Cu4TiPbS4Se2 (Cm)

This crystal was built from Cu2GeS2Se (Imm2; itself a constructed crystal) by replacing 50% of the Ge by Pb in an ordered pattern, then replacing Ge by Ti.

Our DFT code relaxed the cell in r2SCAN, with our DFT code's soft PAW datasets, plane waves to 500 eV, Gaussian smearing of 0.1 eV. A copy was also relaxed with PBEsol (VASP) and the machine-learned potential PET-MAD-S 1.6.

Computing times, on virtual CPUs of a shared Intel Xeon server
Method | k-points | One run
r2SCAN (our DFT code) | 6×6×5 | 3.2 min on 4 CPUs
r2SCAN (VASP) | 6×6×5 | not given
PBEsol (VASP) | 6×6×5 | not given
HSE06 (our DFT code) | 6×6×5 | 4 min on 8 CPUs
PET-MAD-S 1.6 | n/a | under 1 s on 1 CPU
One run is the wall time to compute the 12-atom cell from scratch, at fixed geometry with those k-points, plus any analysis of its bands, orbitals and charges, which differs between methods.

The formation energy's elemental references include the S8 molecule.

Formation energy (eV/atom): r2SCAN gives −0.566, PBEsol gives −0.445, PET-MAD-S 1.6 gives −0.564
Volume per atom (Å³): r2SCAN gives 20.76, PBEsol gives 20.12, PET-MAD-S 1.6 gives 20.71
Bulk modulus (GPa): PET-MAD-S 1.6 gives 67

It has no band gap in r2SCAN.

At 0 K, PET-MAD-S 1.6 finds no imaginary vibration at the zone centre.

data_Cu4TiPbS4Se2
_symmetry_space_group_name_H-M 'Cm'
_symmetry_Int_Tables_number 8
_cell_length_a 6.758
_cell_length_b 11.616
_cell_length_c 6.698
_cell_angle_alpha 90
_cell_angle_beta 108.62
_cell_angle_gamma 90
loop_
_atom_site_label
_atom_site_fract_x
_atom_site_fract_y
_atom_site_fract_z
S1 0.3487 0.3114 0.1439
S2 0.3533 0.1655 0.6379
Cu1 0.493 0.3134 0.4986
Cu2 0.0002 0.3213 0.9964
Pb1 0.9845 0 0.0285
Ti1 0.4805 0 0.5363
Se1 0.415 0 0.1584
Se2 0.8568 0 0.5957